Relaxed surfaces of Ga3AsO7 (R3m)

Miller indices refer to the conventional cell with roughly a = 8.2 Å, c = 6.9 Å. A slab's termination, or an adsorbate's site, needn't be the most stable one. Unless it was free, the lattice is the bulk crystal's, which may come from another functional.

A (10-11) slab (3 As, 9 Ga and 21 O atoms), relaxed in r2SCAN with the first 11 atoms held:
33
Lattice="5.1617 0 0 -1.0694 5.0497 0 0 0 27.8765" pbc="T T F"
O 0.48 0.593 11.844
O 2.121 2.618 12.183
Ga 3.293 4.063 12.317
As 1.242 1.533 13.073
O 2.121 0.391 13.887
O -0.057 2.156 13.887
O 3.485 4.3 14.177
Ga 3.293 0.142 15.318
Ga -0.543 3.251 15.318
O 3.485 1.876 16.032
O 1.113 3.798 16.032
O 1.268 1.828 6.898
O 3.115 4.168 7.069
Ga -0.12 0.733 7.675
As 2.317 2.839 7.848
O 3.601 1.8 8.461
O 1.369 3.35 9.115
O 0.507 0.521 9.374
Ga 0.578 4.476 10.417
Ga 4.401 1.435 10.486
O 3.244 0.104 11.105
O -0.645 3.186 11.061
O 3.489 4.305 16.696
O 1.063 1.311 16.846
Ga 2.215 2.733 17.265
As 0.222 0.273 17.839
O 4.121 0.99 18.606
O 0.115 4.237 18.606
O 2.278 2.811 19.174
Ga 3.535 1.729 20.219
Ga 0.959 3.816 20.219
O 2.705 0.28 20.943
O -0.286 2.704 20.943

A (11-20) slab (3 As, 9 Ga and 21 O atoms), relaxed in r2SCAN:
33
Lattice="5.1617 0 0 -2.1388 6.1377 0 0 0 25.0431" pbc="T T F"
O -1.913 5.509 6.932
O 2.62 1.973 7.031
Ga 4.078 0.597 7.346
O 0.487 3.753 7.546
As 1.446 2.505 8.163
Ga -0.659 5.14 8.255
O 0.18 1.373 8.543
O 3.039 0.003 8.737
O 2.045 2.694 9.709
O -1.605 5.02 9.928
Ga 4.385 0.31 10.107
O 4.458 1.944 11.037
Ga 3.211 3.417 10.96
O 1.187 5.37 11.188
O 1.09 0.442 12.522
Ga 0.454 2.222 12.522
O 2.135 3.068 12.522
O -0.659 4.009 12.522
As 0.214 5.499 12.522
O 1.187 5.37 13.855
O 4.458 1.944 14.006
Ga 3.211 3.417 14.083
Ga 4.385 0.31 14.936
O -1.605 5.02 15.116
O 2.045 2.694 15.334
O 3.039 0.003 16.306
O 0.18 1.373 16.5
Ga -0.659 5.14 16.789
As 1.446 2.505 16.88
O 0.487 3.753 17.497
Ga 4.078 0.597 17.697
O 2.62 1.973 18.012
O -1.913 5.509 18.111

A (11-23) slab (6 As, 18 Ga and 42 O atoms), relaxed in r2SCAN with the first 33 atoms held:
66
Lattice="5.1617 0 0 1.0694 12.4157 0 0 0 28.2076" pbc="T T F"
Ga 1.596 0.195 11.208
O 0.462 1.74 11.325
O 2.081 8.412 11.445
O 3.191 2.674 12.041
Ga 5.432 10.825 11.97
O 4.321 12.388 12.08
As 2.312 4.021 12.434
O 5.624 6.553 12.553
Ga 4.362 1.397 12.732
O 3.191 5.391 12.734
O 1.55 12.175 12.917
Ga 1.596 7.966 13.191
O 5.624 9.512 13.308
O 1.012 3.767 13.427
Ga 4.362 6.181 13.953
O 3.191 10.445 14.024
O 3.252 7.744 14.063
As 2.312 11.792 14.416
O 4.554 1.909 14.536
O 2.121 0.747 14.717
Ga 4.362 9.168 14.715
O 5.642 7.53 14.9
Ga 0.526 3.322 15.173
O 4.554 4.868 15.29
O 1.012 11.539 15.41
Ga 3.293 1.537 15.935
O 2.182 3.1 16.045
O 2.121 5.801 16.006
As 1.242 7.148 16.399
O 4.554 9.681 16.518
Ga 3.293 4.524 16.697
O 2.121 8.518 16.699
O 4.573 2.886 16.882
O 2.739 0.622 6.741
O 5.674 11.446 8.044
As 3.513 0.353 8.12
O 4.308 1.652 8.885
O 2.642 9.205 8.911
Ga 1.978 10.929 8.963
O 3.302 12.314 9.322
O 4.242 4.516 10.006
Ga 4.832 2.875 10.094
O 4.282 7.262 10.087
As 3.362 8.64 10.359
O 1.572 11.206 10.741
O 4.295 9.937 10.838
Ga 5.151 5.784 10.907
O 1.472 4.443 11.005
Ga 5.782 11.036 17.076
O 3.478 0.068 17.344
O 5.091 6.852 17.35
O 0.875 0.889 17.544
Ga 3.321 9.151 17.891
O 2.177 10.705 18.148
As 0.242 2.259 18.267
O 3.331 5.188 18.525
Ga 3.122 12.27 18.542
O 1.563 3.178 18.755
Ga 4.529 6.597 19.099
O 3.741 8.216 19.329
O 4.427 2.003 19.563
Ga 1.975 4.808 19.825
O 0.697 5.98 20.095
O 2.12 0.524 20.192
Ga 2.73 2.179 20.338
O 2.611 3.736 21.139

A (01-11) slab (7 As, 21 Ga and 49 O atoms), relaxed in r2SCAN with the first 30 atoms held:
77
Lattice="8.0203 0 0 -4.0102 9.7496 0 0 0 25.3928" pbc="T T F"
Ga 0 1.267 10.537
As 4.01 2.022 10.541
O 1.527 0.106 10.639
O 6.494 0.106 10.639
Ga -1.541 4.264 10.786
Ga 1.541 4.264 10.786
O 0 3.122 10.87
O 0 5.662 10.938
O -1.402 7.692 11.844
O 1.402 7.692 11.844
O 4.01 1.111 11.924
Ga 4.01 6.117 12.162
As 0 6.873 12.166
O 2.484 4.956 12.264
O 5.537 4.956 12.264
Ga -2.469 9.114 12.411
Ga 2.469 9.114 12.411
O 4.01 7.972 12.495
O 0 0.763 12.562
O 1.402 2.793 13.469
O 6.618 2.793 13.469
O 0 5.962 13.549
Ga 4.01 1.217 13.787
As 0 1.973 13.791
O 2.484 0.057 13.889
O 5.537 0.057 13.889
Ga 2.469 4.215 14.035
Ga 5.552 4.215 14.035
O 4.01 3.073 14.119
O 4.01 5.613 14.187
O 1.327 3.208 6.763
O 6.693 3.208 6.763
As 0 2.135 7.07
O 2.386 0.254 7.462
O 5.634 0.254 7.462
Ga 4.01 1.013 7.452
O 4.01 2.87 7.489
O 4.01 5.32 7.749
Ga 2.539 3.928 7.927
Ga 5.482 3.928 7.927
O -2.623 7.574 8.534
O 2.623 7.574 8.534
O 0 1.698 8.696
As 4.01 6.709 8.83
O -1.465 4.998 9.007
O 1.465 4.998 9.007
Ga 0 6.172 9.053
O 0 7.98 9.083
Ga -1.65 9.107 9.077
Ga 1.65 9.107 9.077
O 4.01 0.733 9.445
O 2.679 2.952 10.033
O 5.341 2.952 10.033
O 4.01 5.91 10.292
O 0 1.015 15.119
O -2.621 7.604 15.134
O 2.621 7.604 15.134
O -1.502 4.841 15.449
O 1.502 4.841 15.449
Ga 0 6.078 15.537
As 4.01 6.747 15.569
Ga -1.558 9.045 15.681
Ga 1.558 9.045 15.681
O 4.01 0.873 15.841
O 0 7.941 15.797
Ga 0 0.91 16.989
O 4.01 5.898 16.959
Ga -1.353 4.015 17.106
Ga 1.353 4.015 17.106
O -2.443 9.746 17.126
O 2.443 9.746 17.126
As 4.01 1.819 17.321
O 2.701 2.865 17.316
O 5.319 2.865 17.316
O 0 2.721 17.355
O 0 5.296 17.454
O 4.01 0.718 18.545

A (02-21) slab (8 As, 24 Ga and 56 O atoms), relaxed in r2SCAN with the first 40 atoms held:
88
Lattice="6.4997 0 0 3.1028 12.6237 0 0 0 26.3271" pbc="T T F"
O 6.412 3.245 10.998
O 4.682 5.452 10.998
O 7.963 9.557 10.998
O 6.233 11.764 10.998
Ga 5.867 1.463 11.083
Ga 2.821 5.348 11.083
Ga 7.419 7.775 11.083
Ga 4.372 11.66 11.083
O 1.15 0.901 11.526
O 2.701 7.213 11.526
As 6.078 4.765 11.563
As 7.629 11.077 11.563
Ga 2.617 2.052 11.799
Ga 4.169 8.364 11.799
O 4.4 1.51 12.265
O 2.516 3.912 12.265
O 5.951 7.821 12.265
O 4.067 10.224 12.265
O 6.412 5.027 13.164
O 7.963 11.339 13.164
O 2.487 1.95 13.88
O 4.038 8.261 13.88
O 6.38 1.688 14.095
O 3.162 5.793 14.095
O 7.932 8 14.095
O 4.714 12.105 14.095
Ga 4.519 1.584 14.18
Ga 2.617 4.011 14.18
Ga 6.071 7.896 14.18
Ga 4.169 10.322 14.18
O 4.4 3.449 14.622
O 5.951 9.761 14.622
As 1.277 1.001 14.66
As 2.828 7.313 14.66
Ga 5.867 4.6 14.896
Ga 7.419 10.912 14.896
O 4.214 0.148 15.362
O 1.15 4.057 15.362
O 5.766 6.46 15.362
O 2.701 10.369 15.362
O 6.317 0.921 6.887
O 1.547 3.073 7.711
O 4.237 3.327 7.665
O 4.753 7.003 7.739
O 3.053 9.164 7.728
O 3.144 0.767 7.754
Ga 6.217 2.525 7.813
O 5.855 9.618 7.804
O 6.196 4.724 8.201
As 2.934 2.348 8.32
Ga 4.436 5.211 8.329
As 4.534 8.58 8.333
Ga 9.193 12.48 8.35
Ga 7.821 9.329 8.434
O 7.762 11.182 8.378
Ga 5.978 11.699 8.454
Ga 7.511 5.798 8.802
O 2.781 5.366 9.132
O 7.423 7.663 9.127
O 4.282 11.668 9.115
O 5.692 1.452 9.268
O 3.047 2.521 9.971
O 4.67 8.703 9.986
O 7.284 5.718 10.735
O 8.856 11.995 10.797
O 1.614 1.244 16.235
O 2.989 7.5 16.296
O 6.822 10.996 16.724
O 5.717 4.437 16.97
O 6.463 8.294 16.956
O 4.649 2.054 17.057
O 3.127 4.325 17.231
Ga 4.187 0.272 17.31
Ga 1.183 3.945 17.317
Ga 5.977 6.519 17.328
Ga 2.908 10.5 17.509
Ga 2.959 6.217 17.715
As 6.375 9.743 17.767
O 9.208 12.322 17.777
As 4.54 3.493 17.908
O 7.67 5.82 17.857
Ga 1.141 0.856 18.034
O 4.711 10.025 18.144
O 0.826 2.59 18.429
O 4.531 6.617 18.411
O 2.774 0.193 18.469
O 7.929 9.767 18.596
O 4.596 3.588 19.511

A (13-41) slab (6 As, 18 Ga and 42 O atoms), relaxed in r2SCAN with the first 25 atoms held:
66
Lattice="6.4997 0 0 0.1471 10.541 0 0 0 24.6458" pbc="T T F"
As 5.37 7.163 10.259
O 2.432 6.142 10.679
Ga 4.029 10.181 10.684
O 2.247 9.514 10.942
O 3.338 1.369 11.126
Ga 0.78 10.534 11.541
O 2.462 3.791 11.646
Ga 0.429 3.354 11.825
O 5.068 3.478 11.774
O 5.497 9.878 11.827
O 5.036 6.943 11.865
As 3.672 2.655 12.113
O 0.734 1.634 12.533
Ga 2.331 5.673 12.538
O 0.549 5.007 12.796
O 1.786 7.402 12.98
Ga 5.581 6.026 13.396
O 0.91 9.825 13.5
O 3.516 9.512 13.629
O 3.338 2.435 13.72
O 3.799 5.371 13.681
Ga 5.377 9.387 13.68
As 2.12 8.688 13.967
Ga 0.633 1.165 14.392
O 5.682 7.667 14.387
O 5.319 8.257 7.138
O 0.559 10.448 7.274
O 0.38 4.678 7.445
Ga 0.427 8.678 7.8
O 5.555 2.223 7.962
Ga 3.912 8.94 7.962
O 1.879 2.031 8.055
O 1.347 5.549 8.145
O 2.2 8.29 8.158
As 0.422 1.23 8.319
Ga 3.663 1.902 8.631
O 3.878 0.079 8.81
Ga 5.688 4.174 8.768
O 3.79 3.67 9.047
O 5.073 5.911 9.252
Ga 2.167 4.594 9.531
O 0.237 8.08 9.765
O 4.147 8.306 9.826
O 0.099 0.695 9.868
O 0.542 3.708 9.992
Ga 2.14 7.845 10.095
O 5.371 0.469 14.671
O 0.267 2.954 14.665
O 2.124 0.791 15.345
O 5.746 5.256 15.338
Ga 3.931 1.484 15.412
Ga 3.757 4.638 15.461
O 1.813 5.064 15.458
O 2.045 8.447 15.647
As 0.422 4.064 15.912
O 4.131 3.076 16.198
Ga 5.478 7.087 16.319
O 3.78 6.211 16.575
Ga 2.026 6.651 16.564
Ga 2.177 10.297 16.84
O 4.779 8.644 16.981
O 3.754 0.392 17.207
O 0.483 6.905 17.342
O 0.456 10.309 17.349
O 0.489 3.613 17.45
As 5.323 9.903 18.009
